Relaxed surfaces of MgB2C6 (F222)

Miller indices refer to the conventional cell with roughly a = 5.2 Å, b = 9.0 Å, c = 7.5 Å. A slab's termination, or an adsorbate's site, needn't be the most stable one. Unless it was free, the lattice is the bulk crystal's, which may come from another functional.

A (001) slab (12 B, 36 C and 6 Mg atoms), relaxed in r2SCAN with the first 20 atoms held:
54
Lattice="5.1688 0 0 -0.0367 8.9737 0 0 0 25.7305" pbc="T T F"
Mg 2.584 0 10.964
Mg -0.018 4.487 10.964
B 1.274 0.739 12.865
C 3.877 0.8 12.873
C 2.621 1.52 12.865
C 5.116 1.519 12.858
C 2.619 2.968 12.858
C 5.114 2.966 12.865
B 1.292 3.748 12.865
C 3.858 3.687 12.873
B 3.84 5.226 12.865
C 1.274 5.287 12.873
C 0.018 6.007 12.865
C 2.513 6.006 12.858
C 0.016 7.455 12.858
C 2.511 7.453 12.865
C 1.256 8.174 12.873
B 3.858 8.234 12.865
Mg 1.283 2.243 14.767
Mg 3.849 6.73 14.767
Mg 1.283 2.243 7.272
C 1.249 0.717 9.068
C 3.927 0.713 9.078
C 5.16 1.441 9.074
B 2.6 1.501 9.053
C 2.575 3.047 9.073
B 5.135 2.987 9.053
C 1.317 3.771 9.067
C 3.808 3.775 9.077
C 1.315 5.221 9.088
C 3.802 5.215 9.095
C 2.557 5.927 9.102
B 5.143 6 9.066
C -0.027 7.535 9.103
B 2.556 7.462 9.067
C 1.214 8.24 9.089
C 3.896 8.246 9.096
C 5.162 1.459 16.644
C 2.577 3.062 16.645
C 1.324 3.773 16.633
C 3.813 3.772 16.629
C 1.32 5.202 16.629
C 3.809 5.201 16.633
C 2.556 5.912 16.646
C -0.029 7.515 16.644
C 1.245 0.728 16.659
C 3.924 0.73 16.654
B 2.595 1.514 16.672
B 5.144 3.003 16.663
B -0.012 5.972 16.663
B 2.538 7.461 16.674
C 1.209 8.244 16.654
C 3.888 8.246 16.659
Mg 2.585 0.001 18.431

A (001) slab (6 B, 18 C and 3 Mg atoms), relaxed in r2SCAN with the first 9 atoms held:
27
Lattice="5.1688 0 0 -2.5661 4.4869 0 0 0 23.8364" pbc="T T F"
B 3.894 0.739 10.971
C 1.292 0.8 10.964
C 0.053 1.519 10.979
C 2.548 1.52 10.971
C 0.055 2.966 10.971
C 2.55 2.968 10.979
B -1.292 3.748 10.971
C 1.31 3.687 10.964
Mg 2.584 0 12.873
C 1.241 0.716 7.199
C 3.926 0.715 7.2
C 0.01 1.438 7.2
B 2.577 1.489 7.154
B 0.025 2.998 7.154
C 2.593 3.049 7.2
C -1.323 3.772 7.2
C 1.361 3.771 7.199
Mg -1.283 2.243 9.05
C 1.248 0.723 14.782
C 3.923 0.72 14.784
C 0.01 1.442 14.783
B 2.575 1.503 14.802
B 0.027 2.984 14.802
C 2.593 3.045 14.783
C -1.32 3.767 14.784
C 1.355 3.764 14.782
Mg -1.283 2.243 16.684
